Relaxed point defects in KNbSe2 (Cm)

Each is one defect in a periodic cell, named by the atoms that it adds and removes. Nearby atoms may have rearranged, and its site needn't be the most stable one. Unless it was free, the lattice is the bulk crystal's, which may come from another functional.

One Nb vacancy (K12Nb11Se24, charge +1), loosely relaxed in r2SCAN+rVV10:
47
Lattice="-5.4053 -5.6256 7.7549 -5.4053 5.6256 7.7549 -7.5736 -5.6256 -7.7542" pbc="T T T"
K -8.574 -3.641 -3.837
Se -10.786 -7.546 -1.574
Se -10.791 -3.715 -1.575
Se -7.618 -5.62 -1.359
Se -7.557 -1.912 -1.375
Nb -12.792 -7.109 -0.021
Nb -10.121 -5.626 0.009
Nb -12.797 -4.119 -0.009
Nb -6.198 -3.876 0.048
Nb -9.66 -1.593 -0.032
Nb -3.048 -1.511 -0.006
Se -11.91 -9.329 1.442
Se -8.666 -7.52 1.384
Se -8.671 -3.744 1.409
Se -11.907 -1.896 1.415
Se -5.33 -1.92 1.421
Se -8.658 0.009 1.63
Se -11.907 -5.625 1.829
Se -2.156 0.038 1.801
K -7.494 -1.947 3.734
K -4.258 -3.709 3.802
K -7.521 1.976 3.765
K -10.772 -7.554 3.915
K -7.696 -5.612 3.894
K -10.813 -3.683 3.887
K -13.984 -1.953 3.883
K -10.921 0.005 3.876
K -4.428 -0.023 3.863
K -14.096 -5.604 3.971
Se -9.632 -1.933 6.121
Se -16.344 -5.634 6.153
Se -9.766 -5.603 6.228
Se -6.417 -3.654 6.223
Se -6.591 0.009 6.159
Se -9.631 1.922 6.195
Se -6.421 3.702 6.223
Se -12.978 -3.694 6.37
Nb -15.106 -4.056 7.735
Nb -8.484 -4.025 7.741
Nb -9.022 -0.055 7.733
Nb -5.758 -5.592 7.762
Nb -11.575 -1.845 7.779
Se -7.551 1.858 9.142
Se -10.736 -3.715 9.233
Se -7.546 -1.82 9.173
Se -10.911 -0.036 9.499
K -9.648 -1.932 11.584

One Nb vacancy (K12Nb11Se24, charge +3), loosely relaxed in r2SCAN+rVV10:
47
Lattice="-5.4053 -5.6256 7.7549 -5.4053 5.6256 7.7549 -7.5736 -5.6256 -7.7542" pbc="T T T"
K -8.635 -3.791 -3.699
Se -10.863 -7.569 -1.674
Se -10.847 -3.729 -1.388
Se -7.636 -1.832 -1.43
Se -7.539 -5.647 -1.308
Nb -6.35 -3.443 -0.058
Nb -3.095 -1.526 -0.081
Nb -12.812 -7.112 -0.014
Nb -10.039 -5.876 0.016
Nb -9.899 -1.517 0.091
Se -8.69 -3.728 1.316
Se -8.643 -7.511 1.432
Se -11.954 -9.338 1.492
Se -12.001 -1.925 1.472
Se -5.318 -1.811 1.49
Se -8.688 0.057 1.55
Se -2.123 -0.006 1.718
Se -11.862 -5.575 1.801
K -7.545 -1.967 3.662
K -7.569 -5.581 3.793
K -4.335 -3.749 3.766
K -7.564 1.94 3.781
K -10.795 -7.571 3.931
K -10.81 -3.657 3.943
K -10.88 0.009 3.907
K -4.327 0.07 3.885
K -14.07 -5.545 3.982
K -13.976 -1.908 3.986
Se -6.565 -0.092 6.014
Se -16.358 -5.602 6.122
Se -9.541 -1.926 6.14
Se -9.745 -5.601 6.169
Se -6.426 -3.674 6.248
Se -6.431 3.675 6.203
Se -9.644 1.881 6.293
Se -12.988 -3.696 6.422
Nb -5.649 -5.631 7.725
Nb -8.519 -4.026 7.718
Nb -15.284 -3.894 7.735
Nb -11.506 -1.945 7.725
Nb -5.478 1.423 7.745
Nb -8.496 -0.215 7.826
Se -10.723 -3.759 9.242
Se -10.769 0.044 9.211
Se -7.564 1.896 9.207
Se -7.436 -1.947 9.315
K -9.682 -1.911 11.58

One Nb vacancy (K12Nb11Se24, charge -1), loosely relaxed in r2SCAN+rVV10:
47
Lattice="-5.4053 -5.6256 7.7549 -5.4053 5.6256 7.7549 -7.5736 -5.6256 -7.7542" pbc="T T T"
K -8.597 -3.592 -3.842
Se -10.814 -7.525 -1.572
Se -7.659 -5.621 -1.56
Se -10.815 -3.722 -1.583
Se -7.609 -1.93 -1.312
Nb -12.803 -7.099 -0.012
Nb -10.134 -5.614 0.02
Nb -12.799 -4.132 -0.01
Nb -6.272 -4.068 -0.004
Nb -9.765 -1.56 -0.018
Nb -3.056 -1.523 0.027
Nb -0.169 0.001 0.007
Se -8.694 -7.486 1.404
Se -8.685 -3.76 1.413
Se -5.296 -1.915 1.363
Se -11.896 -9.315 1.471
Se -11.907 -1.929 1.477
Se -8.724 0.001 1.654
Se -11.911 -5.619 1.845
Se -2.071 0.001 1.806
K -7.474 -1.958 3.709
K -7.481 1.983 3.702
K -4.245 -3.638 3.776
K -4.434 -0.001 3.77
K -7.627 -5.62 3.869
K -14.002 -2.023 3.923
K -10.897 0 3.906
K -10.817 -7.556 3.961
K -14.06 -5.625 4.03
K -10.825 -3.693 3.969
Se -16.347 -5.624 6.079
Se -6.588 0.009 6.148
Se -9.684 -5.623 6.18
Se -9.647 -1.92 6.18
Se -9.65 1.929 6.182
Se -6.409 3.672 6.247
Se -6.411 -3.654 6.256
Se -13.007 -3.693 6.447
Nb -15.161 -4.074 7.732
Nb -11.672 -1.554 7.748
Nb -8.466 -4.096 7.785
Nb -9.046 0.006 7.762
Se -10.699 -3.706 9.129
Se -7.528 -1.84 9.162
Se -7.526 1.848 9.169
Se -10.826 0 9.57
K -9.633 -1.978 11.528

One Se vacancy (K12Nb12Se23, charge +2), relaxed in r2SCAN+rVV10:
47
Lattice="-5.4053 -5.6256 7.7549 -5.4053 5.6256 7.7549 -7.5736 -5.6256 -7.7542" pbc="T T T"
K -8.577 -3.695 -3.932
Se -10.838 -3.647 -1.622
Se -7.53 -2.008 -1.578
Se -10.712 -7.592 -1.399
Se -7.691 -5.699 -1.392
Nb -10.219 -5.455 -0.064
Nb -12.821 -7.072 0.006
Nb -12.819 -4.064 -0.005
Nb -6.216 -4.082 -0.014
Nb -9.556 -1.608 0.002
Nb -3.071 -1.491 -0.009
Nb -6.937 -0.13 0.005
Se -11.805 -9.323 1.444
Se -8.646 -3.877 1.44
Se -11.911 -1.856 1.401
Se -5.41 -1.878 1.413
Se -11.898 -5.567 1.835
Se -8.725 -0.023 1.828
Se -2.183 0.009 1.82
K -4.24 -3.637 3.849
K -13.985 -1.991 3.85
K -7.461 -2.005 3.765
K -10.738 -7.539 3.87
K -14.155 -5.614 3.886
K -10.78 -3.576 3.852
K -4.425 -0.05 3.887
K -10.985 0.018 3.922
K -7.513 1.987 3.852
K -7.629 -5.567 4.016
Se -16.36 -5.775 6.123
Se -9.527 -1.88 6.143
Se -9.866 -5.588 6.208
Se -6.583 0.031 6.164
Se -9.649 1.951 6.186
Se -6.442 3.732 6.236
Se -6.41 -3.654 6.254
Se -12.951 -3.653 6.397
Nb -15.087 -4.304 7.661
Nb -11.46 -1.571 7.667
Nb -5.776 -5.59 7.795
Nb -8.477 -4.062 7.763
Nb -9.003 0.037 7.781
Se -10.882 -3.746 9.17
Se -7.538 -1.858 9.177
Se -7.569 1.911 9.168
Se -10.833 -0.02 9.577
K -9.671 -2.03 11.476

One Se vacancy (K12Nb12Se23, charge +4), loosely relaxed in r2SCAN+rVV10:
47
Lattice="-5.4053 -5.6256 7.7549 -5.4053 5.6256 7.7549 -7.5736 -5.6256 -7.7542" pbc="T T T"
K -8.52 -3.798 -3.78
Se -7.524 -1.763 -1.79
Se -10.682 -7.565 -1.576
Se -10.774 -3.688 -1.612
Se -7.572 -5.594 -1.364
Nb -12.653 -7.21 -0.028
Nb -10.096 -5.592 -0.018
Nb -12.712 -4.057 0.001
Nb -7.03 -3.467 0.049
Nb -9.408 -1.806 0.02
Nb -6.966 -0.021 0.008
Nb -2.978 -1.463 0.065
Se -5.406 -1.896 1.289
Se -11.86 -9.349 1.422
Se -8.553 -7.487 1.388
Se -11.912 -1.881 1.358
Se -8.878 -3.754 1.664
Se -11.896 -5.65 1.807
Se -8.763 -0.058 1.831
Se -2.178 0.147 1.763
K -10.645 -7.626 3.8
K -4.285 -3.746 3.807
K -14.017 -1.943 3.76
K -7.42 -1.936 3.826
K -7.576 -5.616 3.876
K -14.236 -5.496 3.878
K -10.886 -3.716 3.929
K -11.039 -0.058 3.868
K -4.419 -0.073 3.948
K -7.574 1.918 3.886
Se -9.633 -1.93 6.085
Se -12.908 -3.661 6.192
Se -6.411 -3.665 6.228
Se -6.466 3.717 6.215
Se -9.799 -5.668 6.259
Se -6.62 -0.026 6.267
Se -16.282 -5.612 6.369
Nb -5.762 -5.586 7.741
Nb -8.591 -3.822 7.718
Nb -14.856 -3.979 7.821
Nb -11.492 -1.964 7.819
Nb -8.717 -0.504 7.936
Se -7.669 1.834 8.962
Se -10.879 0.154 9.117
Se -10.811 -3.866 9.303
Se -7.436 -2.02 9.342
K -9.736 -1.808 11.62

One Se vacancy (K12Nb12Se23, charge +3, atomic moments summing to 0.8 μB), loosely relaxed in r2SCAN+rVV10:
47
Lattice="-5.4053 -5.6256 7.7549 -5.4053 5.6256 7.7549 -7.5736 -5.6256 -7.7542" pbc="T T T"
K -8.578 -3.702 -3.924
Se -10.836 -3.639 -1.617
Se -7.532 -2.009 -1.572
Se -10.708 -7.598 -1.392
Se -7.673 -5.725 -1.32
Nb -10.213 -5.452 -0.064
Nb -12.825 -7.071 0.002
Nb -12.819 -4.062 0
Nb -6.231 -4.021 -0.004
Nb -9.573 -1.597 0.007
Nb -3.07 -1.493 -0.013
Nb -6.938 -0.127 0.012
Se -11.812 -9.33 1.441
Se -8.655 -3.857 1.436
Se -11.908 -1.853 1.392
Se -5.41 -1.86 1.415
Se -11.892 -5.573 1.831
Se -8.729 -0.009 1.83
Se -2.181 0.016 1.807
K -10.788 -3.587 3.842
K -13.991 -1.99 3.845
K -7.451 -1.998 3.758
K -7.522 2.005 3.848
K -10.739 -7.551 3.87
K -14.143 -5.61 3.889
K -4.246 -3.635 3.852
K -4.411 -0.051 3.902
K -10.994 0.013 3.926
K -7.645 -5.556 4.018
Se -16.362 -5.768 6.119
Se -9.505 -1.904 6.111
Se -9.88 -5.594 6.218
Se -6.586 0.037 6.16
Se -9.646 1.94 6.209
Se -6.441 3.735 6.239
Se -6.407 -3.652 6.256
Se -12.948 -3.649 6.408
Nb -15.105 -4.294 7.663
Nb -11.411 -1.641 7.659
Nb -5.769 -5.587 7.792
Nb -8.482 -4.052 7.75
Nb -8.973 -0.013 7.751
Se -10.872 -3.753 9.169
Se -7.536 -1.848 9.174
Se -7.583 1.888 9.153
Se -10.86 -0.008 9.545
K -9.677 -2.016 11.483

One Se vacancy (K12Nb12Se23, charge +1, atomic moments summing to 0.5 μB), relaxed in r2SCAN+rVV10:
47
Lattice="-5.4053 -5.6256 7.7549 -5.4053 5.6256 7.7549 -7.5736 -5.6256 -7.7542" pbc="T T T"
K -8.575 -3.675 -3.924
Se -10.79 -3.676 -1.591
Se -7.516 -1.975 -1.567
Se -10.721 -7.591 -1.458
Se -7.698 -5.683 -1.457
Nb -12.795 -7.093 0.005
Nb -10.168 -5.521 -0.027
Nb -12.791 -4.085 -0.001
Nb -6.254 -4.108 0
Nb -9.539 -1.565 0.002
Nb -3.058 -1.498 -0.005
Nb -6.934 -0.075 0.014
Se -11.839 -9.34 1.438
Se -8.642 -3.824 1.441
Se -11.903 -1.86 1.403
Se -5.409 -1.879 1.409
Se -11.885 -5.595 1.84
Se -8.712 0.002 1.839
Se -2.187 0.011 1.827
K -10.7 -7.572 3.831
K -10.778 -3.59 3.843
K -4.247 -3.645 3.836
K -13.985 -1.99 3.833
K -7.471 -1.99 3.783
K -7.517 2.013 3.832
K -14.154 -5.616 3.887
K -10.979 0.01 3.919
K -4.425 -0.044 3.902
K -7.657 -5.577 3.979
Se -16.336 -5.717 6.143
Se -9.856 -5.6 6.206
Se -6.415 -3.663 6.243
Se -9.599 -1.892 6.16
Se -6.585 0.023 6.18
Se -9.668 1.943 6.203
Se -6.434 3.723 6.225
Se -12.94 -3.661 6.321
Nb -15.05 -4.221 7.698
Nb -11.553 -1.578 7.707
Nb -5.793 -5.599 7.789
Nb -8.473 -4.074 7.762
Nb -9.039 0.018 7.786
Se -10.859 -3.754 9.178
Se -7.55 -1.862 9.172
Se -7.565 1.896 9.166
Se -10.853 -0.032 9.593
K -9.659 -2.024 11.511

One interstitial K atom (K13Nb12Se24, charge +1), loosely relaxed in r2SCAN+rVV10:
49
Lattice="-5.4053 -5.6256 7.7549 -5.4053 5.6256 7.7549 -7.5736 -5.6256 -7.7542" pbc="T T T"
K -8.803 -3.444 -3.837
Se -7.66 -5.628 -1.562
Se -10.837 -7.56 -1.549
Se -10.837 -3.692 -1.548
Se -7.491 -1.928 -1.539
Nb -12.901 -7.107 -0.056
Nb -12.906 -4.143 -0.058
Nb -10.208 -5.627 -0.012
Nb -9.534 -1.54 -0.042
Nb -6.903 -0.002 0.031
Nb -6.357 -4.1 0.056
Nb -3.016 -1.513 0.061
Se -11.911 -9.247 1.288
Se -11.92 -2.002 1.282
Se -8.721 -7.484 1.391
Se -8.716 -3.768 1.395
Se -5.417 -1.86 1.438
Se -11.988 -5.626 1.79
Se -8.718 0.001 1.8
Se -2.116 -0.003 1.903
K -12.288 0 3.275
K -7.457 -2.092 3.714
K -7.466 2.1 3.712
K -10.762 -7.599 3.835
K -10.772 -3.65 3.837
K -4.321 -3.665 3.837
K -14.163 -5.629 3.92
K -7.792 -5.625 3.922
K -14.206 -2.183 3.923
K -4.471 -0.001 3.882
K -9.848 -0.004 4.496
Se -6.715 -0.003 6.1
Se -16.335 -5.63 6.179
Se -12.899 -3.697 6.221
Se -6.493 -3.703 6.19
Se -6.492 3.704 6.186
Se -9.847 -5.631 6.281
Se -9.661 -2.086 6.43
Se -9.66 2.081 6.429
Nb -5.829 -5.626 7.726
Nb -14.948 -4.087 7.71
Nb -8.429 -4.117 7.815
Nb -11.761 -1.526 7.812
Nb -9.089 0 7.885
Se -10.816 -3.77 9.198
Se -7.595 -1.85 9.203
Se -7.592 1.849 9.206
Se -10.932 -0.001 9.643
K -9.721 -1.961 11.59

One interstitial Nb atom (K12Nb13Se24, charge +1), loosely relaxed in r2SCAN+rVV10:
49
Lattice="-5.4053 -5.6256 7.7549 -5.4053 5.6256 7.7549 -7.5736 -5.6256 -7.7542" pbc="T T T"
K -8.591 -3.563 -3.883
Se -10.775 -7.564 -1.526
Se -7.841 -5.63 -1.543
Se -10.776 -3.688 -1.531
Se -7.485 -1.901 -1.524
Nb -12.843 -7.118 -0.033
Nb -10.21 -5.622 0.048
Nb -12.844 -4.128 -0.033
Nb -9.51 -1.54 0.014
Nb -0.368 -0.001 0.012
Nb -6.347 -3.988 0.056
Nb -2.957 -1.488 0.094
Nb -6.87 -0.005 0.081
Se -11.91 -9.26 1.314
Se -11.913 -1.99 1.312
Se -8.702 -7.482 1.424
Se -8.696 -3.769 1.431
Se -5.366 -1.846 1.465
Se -11.992 -5.625 1.839
Se -8.676 -0.002 1.865
Se -2.049 -0.006 1.934
K -11.277 0.006 3.245
K -10.74 -7.59 3.83
K -10.745 -3.664 3.838
K -7.497 -2.009 3.799
K -7.5 2.012 3.797
K -14.192 -5.629 3.938
K -7.708 -5.63 3.92
K -4.266 -3.653 3.851
K -13.988 -2.076 3.872
K -4.392 -0.005 3.914
Nb -10.745 -0.004 6
Se -6.613 -0.002 6.129
Se -16.304 -5.631 6.229
Se -12.889 -3.726 6.239
Se -6.429 -3.716 6.208
Se -6.427 3.715 6.205
Se -9.805 -5.633 6.295
Se -9.531 -2.156 6.341
Se -9.534 2.15 6.341
Nb -14.92 -4.09 7.765
Nb -8.369 -4.143 7.849
Nb -11.748 -1.641 7.81
Nb -8.912 -0.001 7.856
Se -10.76 -3.785 9.225
Se -7.536 -1.904 9.218
Se -7.535 1.898 9.218
Se -10.846 -0.002 9.582
K -9.66 -1.969 11.602

One interstitial Nb atom (K12Nb13Se24, charge +3, atomic moments summing to 1.7 μB), loosely relaxed in r2SCAN+rVV10:
49
Lattice="-5.4053 -5.6256 7.7549 -5.4053 5.6256 7.7549 -7.5736 -5.6256 -7.7542" pbc="T T T"
K -8.574 -3.6 -3.886
Se -10.664 -7.603 -1.602
Se -7.705 -5.642 -1.602
Se -10.679 -3.707 -1.511
Se -4.563 -3.734 -1.473
Se -7.525 -1.908 -1.522
Nb -10.042 -5.706 0.003
Nb -9.532 -1.508 -0.005
Nb -6.887 0.011 0.034
Nb -12.554 -7.414 0.054
Nb -6.539 -4.152 0.098
Nb -12.619 -4.016 0.083
Nb -3.134 -1.424 0.052
Se -8.674 -7.494 1.408
Se -11.883 -1.866 1.408
Se -5.431 -1.882 1.41
Se -8.715 -3.731 1.467
Se -11.849 -9.437 1.555
Se -11.859 -5.708 1.824
Se -8.684 0.025 1.822
Se -2.154 0.071 1.855
K -7.398 2.085 3.546
K -4.292 -3.655 3.814
K -13.953 -1.973 3.797
K -7.544 -1.962 3.806
K -4.396 0.001 3.846
K -10.701 -7.585 3.894
K -14.152 -5.619 3.936
K -7.783 -5.543 3.905
K -10.825 -3.649 3.857
K -10.902 -0.089 3.929
Se -6.368 3.949 6.147
Se -16.349 -5.623 6.213
Se -9.855 -5.549 6.235
Se -6.41 -3.657 6.173
Se -6.335 -0.268 6.239
Se -12.947 -3.684 6.253
Se -9.73 -1.971 6.256
Nb -7.533 1.813 6.695
Nb -5.781 -5.463 7.799
Nb -15.021 -4.077 7.751
Nb -8.416 -4.017 7.76
Nb -11.822 -1.534 7.764
Nb -9.093 -0.153 7.879
Se -10.764 -3.746 9.119
Se -7.509 -1.867 9.145
Se -7.57 1.876 9.202
Se -10.939 -0.046 9.643
K -9.572 -2.014 11.556

One interstitial Nb atom (K12Nb13Se24, charge +5), loosely relaxed in r2SCAN+rVV10:
49
Lattice="-5.4053 -5.6256 7.7549 -5.4053 5.6256 7.7549 -7.5736 -5.6256 -7.7542" pbc="T T T"
K -8.607 -3.665 -3.883
Se -10.813 -7.579 -1.569
Se -10.816 -3.662 -1.558
Se -7.594 -1.966 -1.48
Se -7.609 -5.638 -1.421
Nb -6.073 -3.88 -0.085
Nb -9.789 -1.424 -0.077
Nb -12.817 -7.181 -0.015
Nb -10.338 -5.619 -0.043
Nb -12.826 -4.04 -0.02
Nb -2.953 -1.589 -0.024
Nb -6.88 -0.072 -0.009
Nb -0.13 -0.056 0.001
Nb -7.625 -5.648 1.132
Se -8.925 -7.697 1.447
Se -8.842 -3.53 1.432
Se -5.354 -1.809 1.357
Se -11.917 -9.398 1.487
Se -11.865 -1.872 1.485
Se -8.689 0.045 1.745
Se -12.012 -5.611 1.811
Se -2.04 -0.015 1.751
K -4.275 -3.54 3.783
K -7.405 -1.933 3.79
K -7.413 1.975 3.774
K -10.851 -7.549 3.941
K -14.178 -5.619 3.906
K -13.964 -1.984 3.89
K -4.352 0.01 3.868
K -10.84 -3.718 3.953
K -10.888 -0.004 3.957
K -7.59 -5.597 4.241
Se -16.425 -5.636 5.975
Se -9.48 -1.927 6.12
Se -9.491 1.922 6.113
Se -6.557 0.004 6.179
Se -6.361 3.664 6.21
Se -9.849 -5.641 6.295
Se -6.372 -3.674 6.282
Se -12.992 -3.685 6.378
Nb -15.304 -4.163 7.704
Nb -11.454 -1.746 7.677
Nb -8.884 0.006 7.69
Nb -8.403 -4.075 7.755
Se -10.763 -3.826 9.113
Se -7.55 -1.884 9.158
Se -7.547 1.893 9.171
Se -10.631 0.012 9.564
K -9.658 -2.089 11.507

One interstitial Nb atom (K12Nb13Se24, charge -1), loosely relaxed in r2SCAN+rVV10:
49
Lattice="-5.4053 -5.6256 7.7549 -5.4053 5.6256 7.7549 -7.5736 -5.6256 -7.7542" pbc="T T T"
K -8.491 -3.623 -3.878
Se -10.71 -7.601 -1.616
Se -7.6 -5.643 -1.599
Se -10.692 -3.744 -1.538
Se -7.401 -1.997 -1.457
Nb -9.532 -1.539 -0.052
Nb -12.65 -7.219 0.022
Nb -9.994 -5.782 0.009
Nb -6.191 -4.188 0.013
Nb -3.334 -1.103 0.031
Nb -12.534 -4.256 0.138
Se -8.645 -3.704 1.314
Se -11.966 -1.904 1.302
Se -11.886 -9.448 1.38
Se -8.624 -7.571 1.428
Se -5.406 -1.859 1.455
Se -8.686 -0.019 1.787
Se -11.711 -5.808 1.932
Se -2.189 0.106 1.909
K -7.957 -5.381 3.673
K -10.83 -3.515 3.717
K -7.452 1.931 3.718
K -13.998 -1.955 3.788
K -7.546 -1.939 3.839
K -11.003 -0.137 3.753
K -10.599 -7.693 3.934
K -4.319 -3.679 3.863
K -4.438 -0.006 3.949
K -13.992 -5.826 4.105
Se -6.831 4.155 5.811
Se -9.697 1.604 5.974
Se -9.982 -5.367 6.095
Se -16.368 -5.673 6.175
Se -12.955 -3.661 6.183
Se -6.396 -3.595 6.189
Se -9.67 -1.932 6.254
Se -6.528 -0.014 6.279
Nb -7.541 2.238 7.284
Nb -12.288 -5.566 7.742
Nb -5.945 -5.619 7.723
Nb -14.959 -4.135 7.712
Nb -8.405 -3.942 7.77
Nb -11.739 -1.512 7.794
Nb -9.056 -0.054 7.92
Se -10.795 -3.748 9.157
Se -7.507 -1.914 9.23
Se -7.422 1.485 9.599
Se -10.886 -0.05 9.707
K -9.684 -2.042 11.622

One interstitial Nb atom (K12Nb13Se24, charge +4, atomic moments summing to 0.9 μB), loosely relaxed in r2SCAN+rVV10:
49
Lattice="-5.4053 -5.6256 7.7549 -5.4053 5.6256 7.7549 -7.5736 -5.6256 -7.7542" pbc="T T T"
K -8.587 -3.592 -3.898
Se -10.653 -7.603 -1.611
Se -7.706 -5.643 -1.63
Se -10.667 -3.711 -1.5
Se -7.525 -1.918 -1.533
Se -4.581 -3.735 -1.424
Nb -12.547 -7.423 0.032
Nb -9.964 -5.724 -0.001
Nb -9.519 -1.524 -0.012
Nb -3.16 -1.398 0.032
Nb -6.84 -0.027 0.035
Nb -6.594 -4.158 0.096
Nb -12.611 -4.007 0.077
Se -11.879 -1.854 1.393
Se -5.427 -1.892 1.423
Se -11.865 -9.425 1.542
Se -8.685 -7.511 1.458
Se -8.721 -3.731 1.49
Se -11.83 -5.713 1.791
Se -8.671 0.024 1.798
Se -2.161 0.081 1.843
K -7.374 2.039 3.561
K -4.292 -3.671 3.824
K -10.847 -3.636 3.839
K -13.944 -1.963 3.794
K -7.563 -1.952 3.821
K -4.378 0.001 3.837
K -10.716 -7.581 3.919
K -14.135 -5.606 3.938
K -7.758 -5.557 3.918
K -10.893 -0.059 3.909
Se -16.347 -5.626 6.226
Se -9.847 -5.508 6.214
Se -6.422 -3.648 6.169
Se -6.298 -0.252 6.22
Se -6.384 3.918 6.199
Se -12.948 -3.695 6.269
Se -9.784 -1.962 6.252
Nb -7.546 1.776 6.73
Nb -15.022 -4.055 7.747
Nb -5.785 -5.457 7.786
Nb -8.43 -3.995 7.769
Nb -11.893 -1.541 7.774
Nb -9.09 -0.196 7.868
Se -10.764 -3.737 9.108
Se -7.499 -1.84 9.135
Se -7.551 1.911 9.204
Se -10.942 -0.053 9.626
K -9.578 -2.014 11.573

One interstitial Nb atom (K12Nb13Se24, charge +2, atomic moments summing to 0.8 μB), loosely relaxed in r2SCAN+rVV10:
49
Lattice="-5.4053 -5.6256 7.7549 -5.4053 5.6256 7.7549 -7.5736 -5.6256 -7.7542" pbc="T T T"
K -8.549 -3.59 -3.89
Se -10.685 -7.599 -1.581
Se -7.699 -5.64 -1.591
Se -10.667 -3.694 -1.516
Se -7.507 -1.909 -1.52
Nb -10.06 -5.702 0.003
Nb -9.522 -1.503 -0.006
Nb -6.892 0.016 0.039
Nb -12.612 -7.32 0.052
Nb -6.49 -4.149 0.091
Nb -12.614 -4.029 0.073
Nb -3.122 -1.409 0.068
Se -8.685 -7.506 1.433
Se -11.878 -1.853 1.407
Se -5.423 -1.87 1.418
Se -11.846 -9.41 1.516
Se -8.716 -3.745 1.455
Se -11.867 -5.693 1.841
Se -8.683 0.011 1.841
Se -2.116 0.076 1.857
K -7.413 2.058 3.599
K -10.824 -3.642 3.839
K -4.318 -3.64 3.835
K -13.955 -1.968 3.816
K -7.555 -2.002 3.781
K -4.336 0.015 3.822
K -10.71 -7.585 3.874
K -14.15 -5.625 3.932
K -7.802 -5.55 3.906
K -10.926 -0.093 3.902
Se -6.319 -0.247 6.091
Se -6.384 3.933 6.127
Se -16.327 -5.616 6.203
Se -9.871 -5.565 6.236
Se -12.94 -3.685 6.232
Se -6.431 -3.652 6.184
Se -9.949 1.853 6.219
Se -9.745 -1.978 6.253
Nb -7.518 1.781 6.785
Nb -5.771 -5.48 7.784
Nb -14.965 -4.103 7.754
Nb -8.431 -4.036 7.764
Nb -11.832 -1.537 7.778
Nb -9.12 -0.168 7.888
Se -10.77 -3.746 9.139
Se -7.524 -1.866 9.155
Se -7.592 1.904 9.269
Se -10.947 -0.047 9.661
K -9.573 -2.012 11.564

One interstitial Se atom (K12Nb12Se25, charge +2), loosely relaxed in r2SCAN+rVV10:
49
Lattice="-5.4053 -5.6256 7.7549 -5.4053 5.6256 7.7549 -7.5736 -5.6256 -7.7542" pbc="T T T"
K -8.83 -3.242 -4.242
Se -7.138 -4.725 -2.459
Se -10.681 -3.733 -1.546
Se -10.743 -7.608 -1.446
Se -7.478 -1.727 -1.444
Se -7.796 -6.03 -0.675
Nb -6.22 -3.928 -0.143
Nb -12.815 -7.14 0.014
Nb -12.756 -4.074 -0.034
Nb -9.563 -1.464 0.001
Nb -3.115 -1.499 -0.047
Nb -10.251 -5.614 0.127
Se -5.396 -1.863 1.333
Se -11.884 -1.849 1.346
Se -11.874 -9.409 1.394
Se -8.665 -3.674 1.422
Se -8.649 -7.632 1.507
Se -8.36 -0.015 1.729
Se -2.195 0.092 1.744
Se -12.05 -5.589 1.885
K -10.52 -0.167 3.584
K -10.877 -7.644 3.809
K -7.615 -5.615 3.808
K -4.305 -3.674 3.796
K -10.743 -3.607 3.794
K -14.301 -5.572 3.859
K -7.491 -2.002 3.877
K -13.899 -1.675 3.879
K -7.429 1.985 3.893
K -4.28 -0.174 4.046
Se -12.999 -3.74 5.978
Se -9.793 -5.609 6.059
Se -9.558 2.078 6.122
Se -16.324 -5.576 6.206
Se -6.467 -3.657 6.238
Se -6.565 0.025 6.168
Se -9.759 -1.87 6.277
Se -6.4 3.727 6.269
Nb -11.951 -5.287 7.749
Nb -14.85 -4.1 7.74
Nb -8.648 -4.034 7.706
Nb -5.779 -5.542 7.758
Nb -11.728 -2.461 7.816
Nb -8.874 0.325 7.776
Se -7.669 -1.745 8.988
Se -7.522 2.006 9.183
Se -10.819 -0.098 9.336
Se -10.594 -3.937 9.517
K -9.7 -1.88 11.676

One interstitial Se atom (K12Nb12Se25, charge +4), loosely relaxed in r2SCAN+rVV10:
49
Lattice="-5.4053 -5.6256 7.7549 -5.4053 5.6256 7.7549 -7.5736 -5.6256 -7.7542" pbc="T T T"
K -8.57 -3.706 -3.94
Se -10.868 -3.633 -1.828
Se -10.761 -7.523 -1.591
Se -7.551 -5.575 -1.512
Se -7.705 -1.949 -1.365
Nb -10.221 -5.396 -0.171
Nb -6.148 -3.919 -0.054
Nb -0.426 -0.095 -0.083
Nb -12.661 -3.723 0.018
Nb -10.03 -1.935 -0.031
Nb -2.95 -1.774 -0.022
Nb -12.647 -7.32 0.075
Se -8.45 -7.118 0.77
Se -8.672 -3.805 1.326
Se -11.988 -9.486 1.366
Se -5.366 -1.827 1.371
Se -12.007 -1.798 1.614
Se -8.768 -0.266 1.643
Se -11.924 -5.546 1.748
Se -2.272 0.028 1.69
K -7.403 -2.112 3.711
K -4.249 -3.678 3.82
K -7.791 -5.762 3.851
K -14.224 -5.609 3.929
K -10.723 -3.644 3.858
K -14.048 -1.863 3.9
K -4.412 -0.083 3.881
K -10.836 0.148 3.892
K -7.122 1.394 4.035
K -11.206 -7.272 4.201
Se -9.447 -1.844 6.034
Se -9.586 1.996 6.088
Se -6.426 3.657 6.062
Se -12.932 -3.688 6.187
Se -6.398 -3.719 6.179
Se -9.82 -5.58 6.386
Se -16.319 -5.533 6.36
Se -6.485 -0.055 6.491
Nb -11.364 -1.621 7.634
Nb -12.29 -5.562 7.739
Nb -8.413 -3.836 7.735
Nb -8.974 0.067 7.704
Nb -14.892 -3.859 7.935
Se -10.808 -3.68 9.164
Se -7.526 -1.849 9.198
Se -7.51 1.892 9.199
Se -10.833 0.077 9.48
Se -14.519 -2.8 10.301
K -9.686 -1.785 11.502
